Relaxed point defects in Te6Zn5In (R3m)

Each is one defect in a periodic cell, named by the atoms that it adds and removes. Nearby atoms may have rearranged, and its site needn't be the most stable one. Unless it was free, the lattice is the bulk crystal's, which may come from another functional.

One interstitial H atom (HIn4Te24Zn20), relaxed in r2SCAN with the lattice free:
49
Lattice="-4.3284 -7.4969 0 -4.3284 7.4969 0 0 -19.9918 -21.6973" pbc="T T T"
Te -6.488 -16.214 -21.67
Te -4.215 -19.899 -21.55
Te -0.105 -19.899 -21.55
Te -2.16 -16.34 -21.55
Zn -6.488 -16.214 -18.989
Zn -4.307 -19.953 -18.9
Zn -2.16 -16.234 -18.9
Zn -4.341 -12.456 -18.9
Te -4.315 -22.467 -18.076
Te -6.488 -18.702 -18.076
Te -4.334 -14.97 -18.076
Te -2.16 -18.713 -17.998
Zn -4.331 -14.969 -15.418
Zn -6.488 -11.216 -15.351
Zn -2.16 -11.208 -15.418
Zn -4.317 -7.472 -15.418
Te -2.16 -13.715 -14.562
Te -4.332 -17.459 -14.515
Te -6.488 -13.725 -14.515
Te -4.316 -9.962 -14.515
Zn -4.33 -17.461 -11.86
Zn -6.488 -13.721 -11.86
Zn -2.16 -13.715 -11.909
Zn -4.319 -9.964 -11.86
Te -4.314 -12.471 -11.009
Te -6.488 -8.706 -11.009
Te -2.16 -8.717 -10.968
Te -4.334 -4.974 -11.009
Zn -4.308 -12.475 -8.355
Zn -6.488 -8.698 -8.355
Zn -4.341 -4.978 -8.355
Zn -2.16 -8.717 -8.312
Te -2.16 -3.719 -7.561
Te -4.329 -7.465 -7.441
Te -6.488 -3.725 -7.441
Te -4.319 0.032 -7.441
Zn -2.16 -3.719 -4.95
Zn -4.303 -7.48 -4.779
Zn -6.488 -3.694 -4.779
Zn -4.346 0.017 -4.779
Te -4.391 -10.005 -3.875
Te -2.16 -6.141 -3.875
Te -4.257 -2.508 -3.875
Te -6.488 -6.218 -3.745
H -6.488 -1.22 -2.478
In -4.29 -4.949 -1.594
In -2.16 -1.26 -1.594
In -4.358 2.548 -1.594
In -6.488 -1.22 -0.767
